Relaxed structures from a DFT study of an O vacancy near the interface of amorphous HfO2 on amorphous In2O3

They can include metastable forms and reference structures, such as a clean host or a free molecule. Learned potentials proposed many of the starting structures, and made any amorphous part.

A reaction's end (HHf40In52O157, charge +1), relaxed in HSE06:
250
Lattice="11 0 0 0 11 0 0 0 26.2338" pbc="T T T"
O 10.875 9.492 0.022
Hf 5.531 5.526 0.342
O 9.514 7.18 0.317
Hf 7.711 8.114 0.257
O 5.779 9.464 0.293
O 10.98 4.524 0.389
O 3.83 6.465 0.525
O 1.034 0.856 0.566
In 1.759 5.671 0.628
In 9.824 0.225 0.654
O 7.731 0.834 0.739
O 2.701 3.672 0.99
O 2.734 9.725 1.101
In 5.719 0.355 1.4
In 0.746 2.889 1.406
In 4.214 8.316 1.378
O 3.777 1.297 1.608
O 6.463 7.144 1.616
O 8.628 9.335 1.706
O 9.882 1.964 1.927
In 10.711 8.336 1.916
In 7.933 2.879 2.034
O 5.567 4.627 2.111
O 1.493 7.253 2.07
In 2.095 0.178 2.454
O 6.116 2.035 2.625
In 4.199 3.095 2.694
O 0.989 4.768 2.879
O 8.288 4.764 2.919
O 0.204 10.175 3.058
O 1.335 1.976 3.29
O 5.617 10.25 3.268
In 6.576 5.932 3.421
O 4.175 7.624 3.365
In 7.454 9.265 3.371
In 10.141 5.347 3.596
In 2.343 6.498 3.788
O 10.082 7.452 3.764
In 10.265 1.516 3.962
O 8.236 2.107 4.132
O 3.485 4.551 4.151
O 7.206 7.593 4.439
O 2.637 10.624 4.524
In 6.324 1.025 4.581
In 1.589 3.64 4.632
O 4.349 2.066 4.655
O 10.452 3.479 4.828
In 4.178 9.119 4.839
In 0.754 9.621 5.023
O 7.868 10.521 4.952
O 2.202 8.095 5.282
O 6.398 5.053 5.404
In 8.274 3.617 5.591
O 9.198 5.51 5.632
O 1.303 5.621 5.554
In 8.964 7.538 5.631
O 10.68 0.508 5.7
In 4.77 3.785 5.811
In 3.182 0.931 6.144
O 5.044 10.749 6.177
O 6.664 2.434 6.251
O 1.805 2.586 6.418
O 10.329 8.942 6.453
O 4.596 7.985 6.612
In 8.967 10.582 6.672
In 10.765 4.954 6.924
In 2.597 6.787 6.976
In 5.991 6.412 7.115
O 7.571 7.9 7.14
O 4.153 5.279 7.216
In 0.315 1.632 7.533
O 4.187 2.419 7.466
O 9.633 3.175 7.485
O 1.871 10.971 7.653
In 5.669 9.427 7.844
In 5.976 1.445 7.914
O 1.513 5.042 8.138
O 7.376 10.822 8.071
O 9.989 6.396 8.256
O 10.101 0.158 8.395
In 2.94 3.672 8.546
O 1.6 7.728 8.516
O 7.245 5.204 8.622
In 0.396 9.384 8.582
O 4.69 0.04 9.045
In 8.237 7.231 9.044
O 5.931 7.765 9.064
O 1.481 2.224 9.374
In 8.712 3.617 9.389
In 2.663 0.432 9.647
O 6.595 2.448 9.636
In 0.589 6.135 9.632
O 9.568 8.891 9.656
In 8.615 10.861 9.981
O 4.022 4.256 10.169
In 6.013 4.527 10.184
O 10.403 4.468 10.179
O 1.386 10.02 10.435
O 9.301 1.887 10.63
In 5.582 0.92 10.904
O 6.675 10.119 10.858
In 0.361 2.89 11.118
O 7.874 7.37 11.138
In 5.636 8.099 11.093
O 3.542 7.505 11.163
O 3.611 1.261 11.372
O 7.756 4.328 11.394
O 0.436 7.161 11.411
O 1.663 4.698 11.618
O 5.656 5.997 11.671
In 9.66 8.285 11.763
In 1.98 8.62 11.849
In 3.593 5.49 11.89
O 9.063 10.313 12.019
O 6.742 1.279 12.546
In 8.312 2.653 12.466
In 7.504 5.996 12.745
O 0.956 1.57 12.755
O 10.25 3.659 12.937
In 0.123 5.526 12.856
In 3.042 2.324 13.097
O 5.873 8.723 13.119
O 4.426 3.861 13.213
In 7.221 10.321 13.167
O 0.214 9.009 13.261
O 9.4 6.8 13.355
In 10.46 10.937 13.388
O 3.173 9.095 13.507
H 3.524 6.301 13.812
O 9.278 1.545 14.028
O 7.302 3.531 14.293
O 1.673 3.836 14.251
O 6.259 6.121 14.507
O 3.688 1.024 14.615
Hf 0.158 2.606 14.598
O 8.832 9.368 14.604
O 0.681 6.338 14.724
Hf 4.629 8.138 14.655
In 2.29 10.423 14.789
Hf 5.477 4.175 14.898
O 6.93 0.312 15.147
O 0.541 0.502 15.143
Hf 10.436 8.012 15.085
Hf 2.338 5.434 15.507
Hf 8.01 2.123 15.656
O 9.739 3.54 15.717
O 6.308 8.477 15.745
O 1.234 8.792 15.67
O 3.643 3.9 15.945
O 3.927 9.69 16.025
O 3.411 7.096 16.117
Hf 4.976 0.581 16.197
O 9.081 6.426 16.164
O 5.948 2.52 16.29
Hf 7.114 6.812 16.491
Hf 8.092 9.971 16.463
O 9.198 0.721 16.6
O 0.978 2.408 16.595
O 5.803 5.235 16.738
O 9.989 9.107 16.868
Hf 9.386 4.695 17.291
O 1.736 5.023 17.33
Hf 2.33 8.473 17.305
Hf 0.155 0.766 17.407
O 8.086 3.155 17.518
O 6.294 10.689 17.491
O 3.68 1.111 17.612
Hf 2.629 3.08 17.655
O 7.741 8.303 17.763
O 1.514 10.334 17.854
Hf 6.315 3.909 18.085
O 0.741 7.437 18.085
O 7.674 5.565 18.297
O 4.454 3.369 18.571
O 10.634 4.435 18.764
O 8.551 10.273 18.816
O 1.539 1.628 18.945
Hf 10.014 8.567 18.873
O 10.119 1.522 19.031
O 3.219 9.004 19.116
Hf 6.611 9.62 19.125
Hf 2.955 0.092 19.375
Hf 1.228 5.801 19.354
O 5.838 7.799 19.388
O 3.153 6.273 19.536
O 2.165 3.865 19.596
O 9.034 7.208 19.921
O 4.987 10.645 19.935
Hf 0.264 2.898 20.121
O 6.147 4.429 20.124
Hf 7.147 6.376 20.26
O 10.556 9.896 20.269
Hf 8.98 0.543 20.423
Hf 4.124 3.598 20.54
Hf 4.027 7.659 20.502
O 7.234 1.759 20.596
O 0.463 7.426 20.577
O 3.696 1.639 20.781
O 7.231 10.198 21.049
O 0.315 4.881 21.148
O 1.974 10.686 21.208
O 9.629 2.42 21.334
O 8.457 5.092 21.293
Hf 5.667 0.716 21.549
O 5.467 6.646 21.517
Hf 7.457 3.454 21.846
Hf 0.866 9.057 21.756
Hf 9.914 6.497 21.852
O 1.135 2.434 21.963
O 3.227 4.673 21.956
O 7.806 7.529 22.035
O 2.77 8.034 22.034
O 5.397 2.795 22.15
O 9.34 0.073 22.374
O 10.014 8.478 22.648
O 4.279 10.903 22.743
Hf 2.515 1.043 22.804
Hf 8.054 9.519 22.9
Hf 1.347 4.412 22.986
O 0.702 6.437 23.125
O 6.455 4.768 23.176
Hf 10.254 1.73 23.28
Hf 6.448 6.793 23.403
O 6.799 0.282 23.509
O 8.239 2.735 23.512
Hf 4.439 4.377 23.628
O 6.149 8.821 23.632
O 0.852 0.55 23.799
O 3.021 2.794 23.805
O 1.139 8.991 23.849
O 9.295 6.221 23.932
O 10.79 3.601 23.968
O 4.546 6.417 23.989
Hf 2.595 7.275 24.025
O 2.511 5.19 24.462
Hf 5.02 10.279 24.559
Hf 10.456 7.845 24.719
O 8.562 8.963 24.809
O 3.158 0.441 24.872
O 3.488 8.911 24.925
O 9.388 1.069 25.017
Hf 7.46 1.718 25.106
In 9.429 4.642 25.285
O 6.884 6.541 25.417
O 4.985 3.89 25.522
Hf 1.758 10.134 25.535
O 5.502 1.109 25.585
O 1.23 7.258 25.592
In 3.567 2.248 25.884
O 7.89 3.52 26.166

A reaction's end (HHf40In52O157, charge +1), relaxed in HSE06:
250
Lattice="11 0 0 0 11 0 0 0 26.2338" pbc="T T T"
Hf 7.71 8.132 0.233
Hf 5.585 5.488 0.309
O 9.509 7.175 0.285
O 5.781 9.466 0.265
O 10.974 4.531 0.362
In 1.79 5.646 0.521
O 3.881 6.437 0.475
O 1.019 0.83 0.566
In 9.805 0.224 0.659
O 7.7 0.87 0.74
O 2.683 3.661 0.962
O 2.742 9.681 1.098
In 4.244 8.281 1.349
In 5.694 0.345 1.401
In 0.723 2.89 1.409
O 3.748 1.278 1.589
O 6.488 7.124 1.567
O 8.638 9.37 1.651
O 9.868 1.969 1.924
In 10.743 8.3 1.873
In 7.902 2.864 2.034
O 1.514 7.171 2.02
O 5.568 4.604 2.076
In 2.09 0.144 2.453
O 6.086 2.018 2.629
In 4.198 3.067 2.67
O 0.933 4.674 2.857
O 0.222 10.101 3.028
O 8.188 4.691 3.135
O 5.615 10.206 3.232
O 1.296 1.92 3.288
O 4.286 7.497 3.337
In 7.495 9.292 3.335
In 6.358 6.023 3.417
In 10.128 5.338 3.575
In 2.377 6.423 3.72
O 10.024 7.42 3.68
In 10.239 1.494 3.982
O 8.214 2.028 4.084
O 3.48 4.512 4.096
O 7.154 7.631 4.402
O 2.664 10.56 4.489
In 6.306 0.975 4.591
O 4.325 2.021 4.631
In 1.599 3.574 4.593
In 4.226 9.055 4.81
O 10.416 3.463 4.877
In 0.774 9.57 5.004
O 7.877 10.491 4.956
O 2.245 8.034 5.186
In 8.105 3.741 5.294
O 6.312 5.075 5.353
O 1.296 5.581 5.465
In 8.906 7.539 5.555
O 10.686 0.442 5.689
O 9.19 5.524 5.676
In 4.755 3.711 5.803
In 3.204 0.865 6.115
O 5.079 10.689 6.142
O 6.664 2.456 6.22
O 1.829 2.548 6.396
O 10.333 8.852 6.431
O 4.591 7.926 6.624
In 8.969 10.517 6.679
In 10.8 4.794 6.779
In 2.61 6.719 6.87
In 5.96 6.338 7.14
O 7.557 7.867 7.128
O 4.116 5.207 7.151
In 0.331 1.56 7.52
O 4.205 2.32 7.469
O 1.881 10.893 7.593
O 9.851 3.117 7.662
In 6.037 1.402 7.907
In 5.667 9.353 7.854
O 1.499 4.994 8.052
O 7.397 10.743 8.135
O 10.121 0.052 8.398
O 1.57 7.681 8.383
In 2.919 3.599 8.483
O 9.828 5.985 8.492
In 0.436 9.372 8.513
O 7.201 5.171 8.578
In 8.165 7.223 9.036
O 4.701 10.919 9.027
O 5.973 7.702 9.136
In 9.09 4.083 9.33
O 1.507 2.12 9.357
In 0.652 6.163 9.509
In 2.703 0.346 9.575
O 6.437 2.265 9.737
O 9.61 8.758 9.676
O 4.056 4.408 9.982
In 8.64 10.75 10.008
In 6.081 4.309 10.109
O 1.431 9.924 10.375
O 10.845 4.447 10.516
O 9.394 1.665 10.659
In 5.492 0.78 10.909
O 6.589 9.976 11.012
In 0.312 2.482 11.099
O 7.992 4.16 11.158
O 7.913 7.191 11.19
In 5.8 7.947 11.214
O 3.711 7.499 11.292
O 3.541 1.206 11.372
O 0.695 6.994 11.391
In 3.703 5.509 11.739
In 9.755 8.143 11.716
In 2.038 8.61 11.834
O 5.791 5.572 11.856
O 2.198 4.149 12.046
O 8.952 10.124 12.142
In 8.317 2.445 12.301
O 6.64 1.25 12.565
In 0.345 5.237 12.66
In 7.833 5.611 12.668
O 0.874 1.383 12.857
O 10.242 3.519 12.933
In 2.828 2.306 13.016
O 0.196 8.921 13.173
In 7.079 10.281 13.186
O 9.626 6.612 13.251
O 5.926 8.499 13.329
O 3.109 9.12 13.538
In 10.263 10.742 13.623
O 9.159 1.499 14.007
O 7.156 3.697 14.089
H 6.633 7.21 14.064
O 4.128 5.93 14.167
O 1.578 3.737 14.448
O 0.952 6.317 14.429
O 6.959 6.355 14.472
O 3.633 1.09 14.561
Hf 0.056 2.529 14.659
Hf 4.43 8.14 14.801
In 2.204 10.49 14.777
Hf 5.444 4.49 14.915
Hf 10.547 7.743 14.886
O 8.983 9.24 14.926
O 6.934 0.321 15.15
O 0.443 0.464 15.229
Hf 7.918 2.268 15.544
Hf 2.436 5.398 15.453
O 9.613 3.635 15.614
O 1.068 8.784 15.678
O 3.737 3.849 15.814
O 6.037 8.297 15.973
O 3.806 9.786 16.022
Hf 4.94 0.679 16.157
O 5.941 2.619 16.22
O 9.35 6.498 16.23
O 3.253 7.18 16.223
O 9.145 1.013 16.572
O 5.909 5.383 16.607
Hf 7.32 6.977 16.568
Hf 8.213 10.232 16.619
O 0.851 2.425 16.659
Hf 9.417 4.695 17.281
O 1.799 5.021 17.308
Hf 2.242 8.562 17.324
O 10.171 9.827 17.334
O 6.19 10.663 17.418
Hf 0.077 0.71 17.507
O 8.031 3.239 17.49
O 3.709 1.223 17.614
Hf 2.542 3.056 17.661
O 8.03 8.447 17.761
O 1.672 10.458 17.818
Hf 6.289 4.018 18.037
O 0.69 7.468 18.092
O 7.7 5.657 18.247
O 4.407 3.545 18.496
O 10.648 4.455 18.754
O 8.286 10.604 18.839
Hf 10.074 8.588 18.927
O 1.517 1.65 18.98
O 10.085 1.575 19.097
O 3.216 9.021 19.124
Hf 6.518 9.72 19.131
Hf 1.236 5.814 19.338
O 5.888 7.827 19.316
Hf 2.953 0.14 19.376
O 2.136 3.876 19.594
O 3.158 6.26 19.562
O 4.957 10.725 19.938
O 9.015 7.245 19.955
O 6.157 4.48 20.071
Hf 0.24 2.933 20.151
Hf 7.152 6.429 20.27
O 10.479 9.948 20.297
Hf 8.901 0.637 20.46
Hf 4.106 3.674 20.496
Hf 4.024 7.685 20.476
O 7.186 1.833 20.638
O 0.456 7.488 20.552
O 3.698 1.717 20.755
O 0.311 4.929 21.132
O 7.15 10.238 21.092
O 1.954 10.733 21.188
O 8.455 5.13 21.287
O 9.582 2.499 21.376
O 5.469 6.702 21.482
Hf 5.634 0.788 21.581
Hf 9.905 6.537 21.847
Hf 0.859 9.104 21.759
Hf 7.454 3.512 21.871
O 3.204 4.705 21.942
O 1.11 2.472 21.967
O 7.793 7.566 22.048
O 2.77 8.078 21.997
O 5.368 2.875 22.156
O 9.287 0.13 22.405
O 10.008 8.519 22.641
O 4.243 10.947 22.739
Hf 2.473 1.076 22.811
Hf 8.031 9.561 22.896
Hf 1.332 4.444 22.983
O 0.717 6.483 23.095
O 6.444 4.829 23.159
Hf 10.218 1.773 23.31
Hf 6.413 6.848 23.394
O 6.761 0.347 23.526
O 8.207 2.804 23.555
Hf 4.431 4.393 23.598
O 6.128 8.87 23.623
O 0.811 0.583 23.785
O 2.994 2.822 23.794
O 1.147 9.032 23.825
O 9.316 6.248 23.912
O 4.514 6.443 23.925
O 10.772 3.648 23.96
Hf 2.589 7.309 23.989
O 2.491 5.216 24.468
Hf 4.998 10.31 24.556
Hf 10.453 7.878 24.698
O 8.552 8.988 24.794
O 3.12 0.454 24.864
O 3.488 8.926 24.905
O 9.356 1.125 25.045
Hf 7.419 1.762 25.127
In 9.406 4.687 25.29
O 6.892 6.56 25.374
O 4.988 3.88 25.476
O 5.467 1.126 25.596
O 1.238 7.304 25.568
Hf 1.755 10.125 25.556
In 3.546 2.254 25.871
O 7.836 3.599 26.198
O 10.86 9.492 26.224
